Relaxed structures from a DFT study of P at the coincidence interface of Mo(110) with Ti-terminated TiN(111)

They can include metastable forms and reference structures, such as a clean host or a free molecule. Learned potentials proposed many of the starting structures, and made any amorphous part.

A periodic cell (Mo83N39PTi52), relaxed in r2SCAN with the first 40 atoms held:
175
Lattice="7.2762 2.5725 0 -1.819 12.8626 0 1.4082 1.3979 23.1221" pbc="T T T"
N 3.259 3.461 18.85
N 6.189 3.461 18.849
N 0.016 13.747 18.849
N 1.681 6.017 18.855
N 4.643 6.024 18.851
N 7.595 6.029 18.851
N 3.031 8.578 18.867
N 5.992 8.583 18.862
N 7.358 11.148 18.868
N 1.496 11.155 18.86
N 4.421 11.15 18.865
N 2.935 13.741 18.851
N 5.852 13.734 18.855
Ti 1.846 2.611 20.042
Ti 4.768 2.605 20.049
Ti 3.209 5.189 20.025
Ti 6.176 5.189 20.032
Ti 1.546 7.737 20.031
Ti 4.521 7.745 20.024
Ti 7.502 7.755 20.022
Ti 2.92 10.304 20.05
Ti 5.861 10.306 20.041
Ti -0.001 10.304 20.053
Ti 1.472 12.885 20.053
Ti 4.369 12.88 20.054
Ti 5.852 15.462 20.052
Mo 3.229 3.897 22.427
Mo 5.931 3.897 22.409
Mo 2.426 6.517 22.389
Mo 5.132 6.501 22.402
Mo 7.82 6.482 22.423
Mo 1.534 9.121 22.399
Mo 4.26 9.118 22.399
Mo 6.982 9.105 22.392
Mo 0.562 11.66 22.371
Mo 3.323 11.675 22.378
Mo 6.073 11.687 22.39
Mo -0.437 14.193 22.389
Mo 2.311 14.204 22.375
Mo 5.072 14.217 22.37
Mo 0.969 1.244 1.498
Mo 0.072 3.822 1.532
Mo 2.791 3.82 1.52
Mo 5.516 3.817 1.512
Mo 1.91 6.395 1.514
Mo 4.63 6.394 1.524
Mo 0.993 8.976 1.474
Mo 3.727 8.972 1.487
Mo 6.46 8.969 1.496
Mo 0.066 11.544 1.475
Mo 2.801 11.547 1.468
Mo 5.534 11.549 1.473
Mo 1.88 14.106 1.492
Mo 4.61 14.112 1.479
Mo 1.909 2.531 3.735
Mo 4.633 2.535 3.729
Mo 0.993 5.108 3.731
Mo 3.726 5.107 3.737
Mo 6.456 5.104 3.737
Mo 0.087 7.683 3.716
Mo 2.809 7.681 3.718
Mo 5.537 7.685 3.73
Mo -0.82 10.257 3.706
Mo 1.91 10.255 3.715
Mo 4.636 10.255 3.71
Mo 0.995 12.828 3.713
Mo 3.724 12.826 3.712
Mo 5.542 15.395 3.727
Mo 1.005 8.978 5.943
Mo 6.465 8.966 5.948
Mo 2.83 11.542 5.947
Mo 5.558 11.546 5.943
Mo 1.021 1.248 5.973
Mo 0.098 3.821 5.966
Mo 2.827 3.822 5.971
Mo 5.558 3.823 5.973
Mo 1.91 6.406 5.968
Mo 4.642 6.396 5.963
Mo 3.736 8.974 5.951
Mo 0.108 11.544 5.954
Mo 1.937 14.102 5.98
Mo 4.66 14.117 5.956
Mo 1.936 2.533 8.208
Mo 4.67 2.536 8.202
Mo 1.006 5.1 8.187
Mo 3.735 5.097 8.2
Mo 6.473 5.104 8.204
Mo 0.077 7.685 8.16
Mo 2.813 7.683 8.157
Mo 5.539 7.674 8.176
Mo -0.776 10.266 8.179
Mo 1.953 10.259 8.173
Mo 4.668 10.258 8.157
Mo 1.048 12.825 8.201
Mo 3.791 12.825 8.185
Mo 5.595 15.408 8.199
P 5.655 11.654 10.339
Mo 1.076 1.262 10.419
Mo 2.814 3.806 10.412
Mo 5.583 3.821 10.415
Mo 1.858 6.368 10.379
Mo 4.585 6.361 10.392
Mo 7.327 6.37 10.395
Mo 3.692 8.928 10.401
Mo 6.407 8.95 10.36
Mo 0.998 8.982 10.385
Mo 0.241 11.584 10.402
Mo 3.002 11.56 10.383
Mo 2.029 14.119 10.41
Mo 4.779 14.156 10.378
Ti 1.81 2.6 12.729
Ti 4.707 2.595 12.728
Ti 0.323 5.186 12.728
Ti 3.262 5.181 12.729
Ti 6.181 5.178 12.727
Ti 4.644 7.756 12.749
Ti 5.936 10.332 12.663
Ti 1.417 12.882 12.736
Ti 4.326 12.866 12.692
Ti 5.788 15.452 12.731
Ti 1.66 7.747 12.757
Ti 0.023 10.324 12.763
Ti 2.956 10.292 12.773
N 3.25 1.742 13.933
N 1.761 4.335 13.911
N 4.69 4.326 13.919
N 7.611 4.319 13.926
N 0.181 6.915 13.894
N 3.159 6.908 13.91
N 6.107 6.911 13.907
N 1.541 9.461 13.94
N 4.512 9.476 13.905
N 0.002 12.027 13.943
N 2.93 12.025 13.931
N 5.866 12.032 13.884
N 4.349 14.591 13.922
Ti 3.214 3.47 15.127
Ti 6.141 3.466 15.128
Ti 1.689 6.046 15.128
Ti 4.63 6.048 15.127
Ti 7.561 6.045 15.124
Ti 0.109 8.601 15.12
Ti 3.069 8.61 15.14
Ti 6.017 8.625 15.118
Ti 1.497 11.172 15.143
Ti 4.45 11.177 15.116
Ti -0.029 13.747 15.131
Ti 2.903 13.745 15.122
Ti 5.827 13.738 15.116
N 1.786 2.602 16.383
N 4.715 2.599 16.385
N 3.187 5.175 16.378
N 6.13 5.173 16.381
N 1.615 7.744 16.384
N 4.572 7.746 16.381
N 7.518 7.747 16.377
N 0.054 10.31 16.392
N 3.001 10.314 16.393
N 5.94 10.315 16.385
N 1.472 12.886 16.394
N 4.399 12.883 16.391
N 5.82 15.458 16.389
Ti 1.745 4.312 17.647
Ti 4.69 4.314 17.649
Ti 3.118 6.873 17.64
Ti 6.071 6.88 17.641
Ti 1.557 9.436 17.649
Ti 4.498 9.439 17.644
Ti 7.442 9.443 17.637
Ti 2.971 12.016 17.649
Ti 5.9 12.013 17.645
Ti 7.628 4.317 17.654
Ti 0.043 12.021 17.654
Ti 1.468 14.603 17.654
Ti 4.396 14.598 17.651

A periodic cell (Mo83N39PTi52), relaxed in r2SCAN with the first 40 atoms held:
175
Lattice="7.2762 2.5725 0 -1.819 12.8626 0 1.4082 1.3979 23.1221" pbc="T T T"
N 3.259 3.461 18.85
N 6.189 3.461 18.849
N 0.016 13.747 18.849
N 1.681 6.017 18.855
N 4.643 6.024 18.851
N 7.595 6.029 18.851
N 3.031 8.578 18.867
N 5.992 8.583 18.862
N 7.358 11.148 18.868
N 1.496 11.155 18.86
N 4.421 11.15 18.865
N 2.935 13.741 18.851
N 5.852 13.734 18.855
Ti 1.846 2.611 20.042
Ti 4.768 2.605 20.049
Ti 3.209 5.189 20.025
Ti 6.176 5.189 20.032
Ti 1.546 7.737 20.031
Ti 4.521 7.745 20.024
Ti 7.502 7.755 20.022
Ti 2.92 10.304 20.05
Ti 5.861 10.306 20.041
Ti -0.001 10.304 20.053
Ti 1.472 12.885 20.053
Ti 4.369 12.88 20.054
Ti 5.852 15.462 20.052
Mo 3.229 3.897 22.427
Mo 5.931 3.897 22.409
Mo 2.426 6.517 22.389
Mo 5.132 6.501 22.402
Mo 7.82 6.482 22.423
Mo 1.534 9.121 22.399
Mo 4.26 9.118 22.399
Mo 6.982 9.105 22.392
Mo 0.562 11.66 22.371
Mo 3.323 11.675 22.378
Mo 6.073 11.687 22.39
Mo -0.437 14.193 22.389
Mo 2.311 14.204 22.375
Mo 5.072 14.217 22.37
Mo 0.948 1.242 1.497
Mo 0.053 3.82 1.529
Mo 2.773 3.816 1.525
Mo 5.497 3.818 1.506
Mo 1.89 6.393 1.512
Mo 4.611 6.393 1.526
Mo 0.973 8.975 1.481
Mo 3.709 8.969 1.484
Mo 6.439 8.967 1.498
Mo 0.046 11.54 1.473
Mo 2.781 11.544 1.467
Mo 5.514 11.544 1.468
Mo 1.859 14.104 1.489
Mo 4.59 14.109 1.484
Mo 1.872 2.53 3.731
Mo 4.594 2.528 3.732
Mo 0.959 5.106 3.731
Mo 3.693 5.101 3.735
Mo 6.425 5.094 3.743
Mo 0.051 7.683 3.715
Mo 2.777 7.681 3.721
Mo 5.507 7.679 3.726
Mo -0.856 10.257 3.713
Mo 1.872 10.253 3.704
Mo 4.595 10.263 3.719
Mo 0.956 12.825 3.709
Mo 3.687 12.828 3.705
Mo 5.501 15.392 3.718
Mo 0.953 8.972 5.94
Mo 3.692 8.963 5.941
Mo 0.05 11.545 5.945
Mo 2.767 11.543 5.945
Mo 5.503 11.543 5.934
Mo 4.597 14.111 5.948
Mo 0.965 1.24 5.969
Mo 0.041 3.817 5.964
Mo 2.778 3.816 5.968
Mo 5.501 3.815 5.965
Mo 1.866 6.391 5.957
Mo 4.591 6.393 5.963
Mo 6.418 8.962 5.953
Mo 1.862 14.103 5.963
Mo -0.857 10.258 8.141
Mo 1.874 10.264 8.129
Mo 4.588 10.267 8.138
Mo 1.865 2.527 8.188
Mo 4.601 2.525 8.191
Mo 0.944 5.098 8.189
Mo 3.679 5.093 8.194
Mo 6.408 5.085 8.2
Mo 0.025 7.687 8.151
Mo 2.751 7.685 8.162
Mo 5.484 7.676 8.179
Mo 3.702 12.832 8.151
P 0.98 12.862 8.214
Mo 5.52 15.403 8.176
Mo 0.099 11.584 10.324
Mo 2.773 11.574 10.326
Mo 1.025 1.258 10.395
Mo 2.764 3.807 10.404
Mo 5.528 3.821 10.414
Mo 1.793 6.352 10.377
Mo 4.527 6.359 10.384
Mo 7.278 6.369 10.399
Mo 3.614 8.947 10.385
Mo 6.341 8.933 10.38
Mo 0.889 8.969 10.383
Mo 5.469 11.549 10.389
Mo 1.953 14.14 10.385
Mo 4.682 14.144 10.376
Ti 1.809 2.597 12.721
Ti 4.708 2.593 12.724
Ti 0.352 5.175 12.731
Ti 3.28 5.176 12.724
Ti 6.194 5.168 12.716
Ti 1.718 7.748 12.746
Ti 4.684 7.748 12.737
Ti 0.049 10.296 12.74
Ti 3.039 10.305 12.732
Ti 1.419 12.883 12.72
Ti 4.365 12.865 12.742
Ti 5.785 15.449 12.717
Ti 6.02 10.307 12.76
N 3.259 1.737 13.922
N 1.781 4.325 13.914
N 4.701 4.322 13.919
N 7.619 4.312 13.923
N 0.238 6.903 13.91
N 3.188 6.906 13.906
N 6.127 6.903 13.909
N 1.585 9.467 13.915
N 4.547 9.471 13.912
N 0.013 12.02 13.919
N 2.948 12.025 13.918
N 5.9 12.03 13.927
N 4.362 14.592 13.926
Ti 3.225 3.462 15.126
Ti 6.153 3.457 15.122
Ti 1.708 6.044 15.129
Ti 4.644 6.042 15.126
Ti 7.574 6.039 15.125
Ti 0.144 8.609 15.134
Ti 3.096 8.615 15.129
Ti 6.043 8.617 15.133
Ti 1.521 11.169 15.123
Ti 4.467 11.173 15.131
Ti -0.015 13.741 15.121
Ti 2.914 13.739 15.121
Ti 5.852 13.741 15.125
N 1.794 2.598 16.382
N 4.722 2.596 16.385
N 3.201 5.17 16.38
N 6.139 5.17 16.38
N 1.635 7.742 16.386
N 4.584 7.742 16.383
N 7.534 7.741 16.381
N 0.07 10.313 16.394
N 3.012 10.313 16.392
N 5.96 10.314 16.391
N 1.479 12.884 16.39
N 4.41 12.884 16.393
N 5.829 15.458 16.388
Ti 1.749 4.312 17.647
Ti 4.694 4.313 17.65
Ti 3.123 6.874 17.64
Ti 6.076 6.879 17.642
Ti 1.565 9.438 17.645
Ti 4.504 9.437 17.643
Ti 7.45 9.441 17.642
Ti 2.974 12.016 17.648
Ti 5.906 12.012 17.648
Ti 7.633 4.314 17.652
Ti 0.049 12.02 17.65
Ti 1.471 14.602 17.654
Ti 4.399 14.597 17.652

A periodic cell (Mo84N39PTi52), relaxed in r2SCAN with the first 40 atoms held:
176
Lattice="7.2762 2.5725 0 -1.819 12.8626 0 1.4082 1.3979 23.1221" pbc="T T T"
N 3.259 3.461 18.85
N 6.189 3.461 18.849
N 0.016 13.747 18.849
N 1.681 6.017 18.855
N 4.643 6.024 18.851
N 7.595 6.029 18.851
N 3.031 8.578 18.867
N 5.992 8.583 18.862
N 7.358 11.148 18.868
N 1.496 11.155 18.86
N 4.421 11.15 18.865
N 2.935 13.741 18.851
N 5.852 13.734 18.855
Ti 1.846 2.611 20.042
Ti 4.768 2.605 20.049
Ti 3.209 5.189 20.025
Ti 6.176 5.189 20.032
Ti 1.546 7.737 20.031
Ti 4.521 7.745 20.024
Ti 7.502 7.755 20.022
Ti 2.92 10.304 20.05
Ti 5.861 10.306 20.041
Ti -0.001 10.304 20.053
Ti 1.472 12.885 20.053
Ti 4.369 12.88 20.054
Ti 5.852 15.462 20.052
Mo 3.229 3.897 22.427
Mo 5.931 3.897 22.409
Mo 2.426 6.517 22.389
Mo 5.132 6.501 22.402
Mo 7.82 6.482 22.423
Mo 1.534 9.121 22.399
Mo 4.26 9.118 22.399
Mo 6.982 9.105 22.392
Mo 0.562 11.66 22.371
Mo 3.323 11.675 22.378
Mo 6.073 11.687 22.39
Mo -0.437 14.193 22.389
Mo 2.311 14.204 22.375
Mo 5.072 14.217 22.37
Mo 0.953 1.246 1.482
Mo 0.054 3.827 1.512
Mo 2.772 3.825 1.504
Mo 5.499 3.822 1.495
Mo 1.893 6.399 1.498
Mo 4.614 6.399 1.509
Mo 0.979 8.978 1.463
Mo 3.715 8.976 1.471
Mo 6.444 8.972 1.482
Mo 0.051 11.545 1.458
Mo 2.785 11.55 1.455
Mo 5.52 11.55 1.458
Mo 1.864 14.11 1.472
Mo 4.592 14.113 1.462
Mo 1.875 2.542 3.705
Mo 4.598 2.543 3.696
Mo 0.963 5.117 3.709
Mo 3.695 5.115 3.707
Mo 6.427 5.113 3.706
Mo 0.057 7.69 3.691
Mo 2.786 7.69 3.692
Mo 5.51 7.692 3.705
Mo -0.851 10.261 3.673
Mo 1.884 10.26 3.681
Mo 4.609 10.261 3.688
Mo 0.965 12.833 3.688
Mo 3.697 12.833 3.683
Mo 5.508 15.406 3.691
Mo 0.972 1.27 5.926
Mo 0.046 3.833 5.937
Mo 2.778 3.83 5.934
Mo 5.513 3.836 5.929
Mo 1.861 6.399 5.911
Mo 4.604 6.398 5.921
Mo 0.966 8.979 5.89
Mo 3.697 8.982 5.921
Mo 6.413 8.974 5.932
Mo 5.512 11.549 5.911
Mo 0.074 11.563 5.894
Mo 2.794 11.559 5.917
Mo 1.887 14.13 5.923
Mo 4.607 14.136 5.904
Mo -0.801 10.347 8.035
Mo 2.733 7.627 8.061
Mo 0.026 7.689 8.13
Mo 1.899 10.269 8.119
Mo 0.993 12.877 8.132
Mo 3.732 12.868 8.124
Mo 5.534 15.45 8.136
Mo 1.88 2.549 8.164
Mo 4.613 2.558 8.151
Mo 0.932 5.093 8.156
Mo 3.676 5.089 8.152
Mo 6.419 5.114 8.16
Mo 5.468 7.674 8.156
Mo 4.599 10.268 8.157
Mo 5.769 11.94 10.227
Mo 3.389 8.594 10.301
Mo 0.938 8.99 10.345
Mo 2.769 11.64 10.292
Mo 0.144 11.684 10.343
Mo 4.677 14.255 10.349
Mo 1.025 1.302 10.394
Mo 2.761 3.807 10.394
Mo 5.534 3.841 10.396
Mo 1.786 6.279 10.365
Mo 4.557 6.289 10.373
Mo 7.278 6.364 10.388
Mo 6.379 8.921 10.361
Mo 1.96 14.18 10.382
P 4.557 10.319 11.18
Ti 1.811 2.6 12.729
Ti 4.712 2.593 12.728
Ti 0.34 5.179 12.741
Ti 3.272 5.181 12.726
Ti 6.182 5.184 12.73
Ti 4.671 7.788 12.744
Ti 4.37 12.824 12.719
Ti 1.431 12.874 12.737
Ti 5.794 15.457 12.73
Ti 1.707 7.731 12.773
Ti 0.056 10.306 12.776
Ti 2.976 10.277 12.879
Ti 6.068 10.334 12.914
N 3.263 1.734 13.927
N 1.777 4.323 13.916
N 4.698 4.319 13.917
N 7.615 4.312 13.922
N 3.187 6.899 13.915
N 6.118 6.904 13.915
N 0.012 12.025 13.939
N 4.362 14.577 13.914
N 0.253 6.87 13.961
N 1.553 9.435 13.977
N 4.552 9.456 14.003
N 2.953 12.02 13.95
N 5.896 12.048 13.967
Ti 3.228 3.455 15.126
Ti 6.15 3.456 15.123
Ti 1.71 6.03 15.144
Ti 4.64 6.035 15.127
Ti 7.574 6.029 15.13
Ti -0.019 13.742 15.125
Ti 2.914 13.733 15.121
Ti 5.846 13.741 15.13
Ti 0.147 8.602 15.182
Ti 3.086 8.597 15.172
Ti 6.043 8.593 15.174
Ti 1.508 11.171 15.153
Ti 4.464 11.175 15.179
N 1.793 2.597 16.385
N 4.721 2.594 16.385
N 3.206 5.161 16.387
N 6.137 5.165 16.383
N 1.637 7.73 16.412
N 4.583 7.732 16.399
N 7.537 7.733 16.394
N 0.062 10.315 16.415
N 3.006 10.31 16.418
N 5.956 10.308 16.422
N 1.477 12.888 16.399
N 4.407 12.89 16.407
N 5.827 15.461 16.393
Ti 1.749 4.307 17.649
Ti 3.126 6.868 17.65
Ti 6.077 6.872 17.649
Ti 4.695 4.309 17.652
Ti 7.632 4.313 17.655
Ti 1.563 9.439 17.66
Ti 4.503 9.435 17.662
Ti 7.451 9.438 17.655
Ti 0.047 12.023 17.656
Ti 2.973 12.018 17.659
Ti 5.902 12.015 17.663
Ti 1.469 14.603 17.654
Ti 4.396 14.6 17.653

A slab (Mo84N39PTi52, net moment 6.5 μB), relaxed in r2SCAN with the first 40 atoms held:
176
Lattice="7.2762 2.5725 0 -1.819 12.8626 0 0 0 33.65" pbc="T T F"
N 1.835 0.884 12.577
N 0.319 3.456 12.578
N 3.259 3.461 12.578
N 6.189 3.461 12.577
N 1.681 6.017 12.583
N 4.643 6.024 12.578
N 0.082 8.575 12.595
N 3.031 8.578 12.595
N 5.992 8.583 12.59
N -1.424 11.161 12.583
N 1.496 11.155 12.588
N 4.421 11.15 12.592
N 2.935 13.741 12.579
Ti 1.846 2.611 13.77
Ti 4.768 2.605 13.777
Ti 0.226 5.182 13.75
Ti 3.209 5.189 13.752
Ti 6.176 5.189 13.76
Ti 1.546 7.737 13.759
Ti 4.521 7.745 13.751
Ti -0.001 10.304 13.781
Ti 2.92 10.304 13.777
Ti 5.861 10.306 13.769
Ti -1.424 12.889 13.78
Ti 1.472 12.885 13.781
Ti 4.369 12.88 13.781
Mo 1.382 1.33 16.116
Mo 5.931 3.897 16.137
Mo -0.294 6.532 16.12
Mo 2.426 6.517 16.117
Mo 5.132 6.501 16.129
Mo -1.203 9.114 16.118
Mo 1.534 9.121 16.127
Mo 4.26 9.118 16.127
Mo 0.562 11.66 16.099
Mo 3.323 11.675 16.106
Mo 2.311 14.204 16.103
Mo 5.072 14.217 16.098
Mo 0.544 3.909 16.151
Mo 3.229 3.897 16.155
P 1.678 11.234 4.721
Ti 1.795 2.602 6.509
Ti 4.729 2.604 6.502
Ti 0.26 5.176 6.499
Ti 3.187 5.182 6.505
Ti 6.132 5.173 6.499
Ti 1.65 7.743 6.501
Ti 4.587 7.75 6.508
Ti 0.113 10.337 6.461
Ti 3.03 10.328 6.48
Ti 5.98 10.325 6.511
Ti -1.433 12.892 6.505
Ti 1.502 12.881 6.476
Ti 4.44 12.887 6.495
N 0.342 1.742 7.638
N 3.278 1.768 7.641
N 1.743 4.318 7.641
N 4.678 4.32 7.637
N 0.198 6.889 7.636
N 3.136 6.891 7.64
N 6.08 6.889 7.634
N 4.553 9.447 7.645
N 1.585 9.459 7.627
N 0.051 12.031 7.631
N 2.989 12.031 7.645
N 5.911 12.026 7.632
N 4.395 14.601 7.635
Ti 1.532 11.168 8.846
Ti 1.829 0.887 8.859
Ti 0.289 3.455 8.854
Ti 3.229 3.462 8.856
Ti 6.166 3.458 8.853
Ti 1.684 6.033 8.856
Ti 4.627 6.034 8.855
Ti 0.131 8.602 8.853
Ti 3.08 8.598 8.859
Ti 6.023 8.596 8.856
Ti -1.401 11.162 8.855
Ti 4.479 11.162 8.86
Ti 2.935 13.755 8.857
N 1.79 2.599 10.116
N 4.723 2.599 10.117
N 0.244 5.166 10.117
N 3.187 5.171 10.116
N 6.128 5.171 10.114
N 1.624 7.742 10.117
N 4.572 7.739 10.117
N 0.077 10.31 10.12
N 3.016 10.31 10.121
N 5.959 10.31 10.121
N -1.438 12.886 10.116
N 1.49 12.887 10.119
N 4.419 12.883 10.118
Ti 0.355 1.741 11.385
Ti 3.289 1.742 11.388
Ti 1.744 4.31 11.38
Ti 4.691 4.312 11.384
Ti 0.168 6.871 11.376
Ti 3.118 6.874 11.375
Ti 6.071 6.878 11.378
Ti 1.562 9.441 11.377
Ti 4.499 9.438 11.379
Ti 0.051 12.023 11.38
Ti 2.976 12.019 11.377
Ti 5.904 12.016 11.382
Ti 4.401 14.599 11.382
Mo 2.362 2.641 18.341
Mo 5.092 2.641 18.331
Mo 0.578 7.796 18.343
Mo -0.346 10.374 18.319
Mo 2.39 10.373 18.323
Mo 5.124 10.371 18.331
Mo -1.272 12.935 18.322
Mo 1.461 12.94 18.317
Mo 4.195 12.944 18.316
Mo -0.368 2.645 18.351
Mo 1.465 5.223 18.371
Mo 4.184 5.221 18.363
Mo 3.304 7.796 18.357
Mo 6.023 7.796 18.369
Mo 1.462 1.358 20.56
Mo 0.56 3.931 20.572
Mo 3.287 3.93 20.569
Mo 6.012 3.93 20.565
Mo -0.352 6.512 20.569
Mo 2.378 6.51 20.572
Mo 5.108 6.506 20.573
Mo -1.256 9.083 20.556
Mo 1.47 9.085 20.561
Mo 4.196 9.085 20.565
Mo 0.56 11.652 20.552
Mo 3.291 11.654 20.553
Mo 2.373 14.222 20.556
Mo 5.105 14.223 20.553
Mo -0.35 2.649 22.801
Mo 2.379 2.648 22.799
Mo 5.108 2.647 22.796
Mo 1.469 5.222 22.801
Mo 4.197 5.222 22.802
Mo 0.559 7.796 22.798
Mo 3.288 7.795 22.799
Mo 6.017 7.795 22.8
Mo -0.352 10.367 22.791
Mo 2.377 10.367 22.793
Mo 5.106 10.368 22.796
Mo -1.259 12.937 22.794
Mo 1.468 12.938 22.792
Mo 4.196 12.938 22.791
Mo 1.47 1.361 25.035
Mo 0.56 3.934 25.041
Mo 3.289 3.933 25.039
Mo 6.018 3.933 25.037
Mo -0.352 6.509 25.04
Mo 2.377 6.508 25.041
Mo 5.107 6.507 25.041
Mo -1.262 9.082 25.035
Mo 1.466 9.083 25.036
Mo 4.195 9.082 25.038
Mo 0.559 11.653 25.032
Mo 3.287 11.654 25.033
Mo 2.379 14.224 25.034
Mo 5.107 14.225 25.033
Mo -0.347 2.649 27.163
Mo 2.382 2.648 27.163
Mo 5.11 2.648 27.162
Mo 1.47 5.222 27.163
Mo 4.2 5.222 27.163
Mo 0.556 7.795 27.162
Mo 3.285 7.795 27.162
Mo 6.016 7.795 27.163
Mo -0.354 10.367 27.161
Mo 2.374 10.367 27.161
Mo 5.103 10.368 27.162
Mo -1.258 12.938 27.161
Mo 1.469 12.938 27.161
Mo 4.196 12.938 27.161

A slab (Mo84N39PTi52, net moment 6.6 μB), relaxed in r2SCAN with the first 40 atoms held:
176
Lattice="7.2762 2.5725 0 -1.819 12.8626 0 0 0 33.65" pbc="T T F"
N 1.835 0.884 12.577
N 0.319 3.456 12.578
N 3.259 3.461 12.578
N 6.189 3.461 12.577
N 1.681 6.017 12.583
N 4.643 6.024 12.578
N 0.082 8.575 12.595
N 3.031 8.578 12.595
N 5.992 8.583 12.59
N -1.424 11.161 12.583
N 1.496 11.155 12.588
N 4.421 11.15 12.592
N 2.935 13.741 12.579
Ti 1.846 2.611 13.77
Ti 4.768 2.605 13.777
Ti 0.226 5.182 13.75
Ti 3.209 5.189 13.752
Ti 6.176 5.189 13.76
Ti 1.546 7.737 13.759
Ti 4.521 7.745 13.751
Ti -0.001 10.304 13.781
Ti 2.92 10.304 13.777
Ti 5.861 10.306 13.769
Ti -1.424 12.889 13.78
Ti 1.472 12.885 13.781
Ti 4.369 12.88 13.781
Mo 1.382 1.33 16.116
Mo 5.931 3.897 16.137
Mo -0.294 6.532 16.12
Mo 2.426 6.517 16.117
Mo 5.132 6.501 16.129
Mo -1.203 9.114 16.118
Mo 1.534 9.121 16.127
Mo 4.26 9.118 16.127
Mo 0.562 11.66 16.099
Mo 3.323 11.675 16.106
Mo 2.311 14.204 16.103
Mo 5.072 14.217 16.098
Mo 0.544 3.909 16.151
Mo 3.229 3.897 16.155
P 4.621 11.237 4.721
Ti 1.794 2.6 6.499
Ti 4.732 2.601 6.51
Ti 0.251 5.178 6.507
Ti 3.2 5.176 6.499
Ti 6.127 5.181 6.506
Ti 4.591 7.743 6.501
Ti 1.644 7.753 6.511
Ti 0.101 10.315 6.495
Ti 3.052 10.338 6.46
Ti 5.97 10.328 6.48
Ti -1.43 12.894 6.503
Ti 1.503 12.892 6.506
Ti 4.438 12.881 6.476
N 0.34 1.747 7.638
N 3.278 1.741 7.639
N 1.744 4.317 7.634
N 4.682 4.318 7.641
N 0.217 6.875 7.644
N 3.139 6.89 7.635
N 6.077 6.891 7.639
N 1.573 9.454 7.631
N 4.525 9.459 7.626
N 0.055 12.027 7.636
N 2.987 12.03 7.631
N 5.927 12.031 7.645
N 4.395 14.63 7.642
Ti 4.469 11.168 8.846
Ti 1.825 0.884 8.854
Ti 0.292 3.462 8.855
Ti 3.228 3.455 8.855
Ti 6.166 3.461 8.857
Ti 1.688 6.025 8.855
Ti 4.626 6.034 8.855
Ti 0.141 8.59 8.86
Ti 3.071 8.603 8.852
Ti 6.021 8.6 8.857
Ti -1.406 11.18 8.858
Ti 1.535 11.162 8.855
Ti 2.944 13.748 8.859
N 1.789 2.6 10.115
N 4.724 2.599 10.117
N 0.242 5.168 10.115
N 3.188 5.168 10.116
N 6.128 5.173 10.116
N 1.626 7.739 10.118
N 4.57 7.743 10.114
N 0.077 10.309 10.119
N 3.014 10.309 10.12
N 5.956 10.31 10.12
N -1.44 12.888 10.119
N 1.492 12.885 10.117
N 4.421 12.885 10.12
Ti 0.355 1.742 11.386
Ti 3.289 1.74 11.386
Ti 1.745 4.31 11.382
Ti 4.69 4.314 11.383
Ti 0.168 6.868 11.377
Ti 3.118 6.876 11.374
Ti 6.07 6.879 11.376
Ti 1.561 9.441 11.381
Ti 4.5 9.44 11.375
Ti 0.052 12.022 11.381
Ti 2.977 12.02 11.379
Ti 5.904 12.015 11.377
Ti 4.4 14.601 11.386
Mo 2.362 2.641 18.341
Mo 5.093 2.641 18.331
Mo 0.579 7.797 18.343
Mo -0.346 10.374 18.319
Mo 2.39 10.373 18.323
Mo 5.124 10.371 18.331
Mo -1.272 12.935 18.322
Mo 1.461 12.94 18.317
Mo 4.195 12.944 18.316
Mo -0.367 2.645 18.351
Mo 1.465 5.224 18.371
Mo 4.184 5.221 18.363
Mo 3.304 7.796 18.357
Mo 6.023 7.797 18.369
Mo 1.463 1.359 20.56
Mo 0.561 3.932 20.572
Mo 3.287 3.93 20.569
Mo 6.012 3.93 20.565
Mo -0.352 6.513 20.569
Mo 2.378 6.511 20.572
Mo 5.108 6.507 20.573
Mo -1.256 9.084 20.556
Mo 1.471 9.085 20.56
Mo 4.197 9.086 20.565
Mo 0.561 11.653 20.552
Mo 3.291 11.654 20.553
Mo 2.373 14.223 20.556
Mo 5.105 14.224 20.553
Mo -0.35 2.649 22.802
Mo 2.379 2.649 22.799
Mo 5.108 2.648 22.796
Mo 1.469 5.223 22.801
Mo 4.198 5.223 22.802
Mo 0.559 7.796 22.798
Mo 3.288 7.796 22.799
Mo 6.017 7.796 22.8
Mo -0.351 10.367 22.791
Mo 2.378 10.368 22.793
Mo 5.107 10.369 22.796
Mo -1.259 12.938 22.794
Mo 1.469 12.938 22.792
Mo 4.197 12.939 22.791
Mo 1.47 1.361 25.035
Mo 0.56 3.934 25.041
Mo 3.29 3.934 25.039
Mo 6.019 3.934 25.037
Mo -0.352 6.51 25.04
Mo 2.378 6.509 25.041
Mo 5.107 6.508 25.041
Mo -1.261 9.083 25.035
Mo 1.467 9.084 25.036
Mo 4.195 9.083 25.038
Mo 0.559 11.654 25.032
Mo 3.287 11.655 25.033
Mo 2.379 14.225 25.034
Mo 5.107 14.226 25.033
Mo -0.346 2.65 27.163
Mo 2.382 2.649 27.163
Mo 5.11 2.649 27.162
Mo 1.471 5.223 27.163
Mo 4.201 5.223 27.163
Mo 0.556 7.796 27.162
Mo 3.286 7.796 27.162
Mo 6.016 7.796 27.163
Mo -0.353 10.368 27.161
Mo 2.375 10.368 27.161
Mo 5.103 10.369 27.162
Mo -1.258 12.939 27.161
Mo 1.469 12.939 27.161
Mo 4.196 12.94 27.161
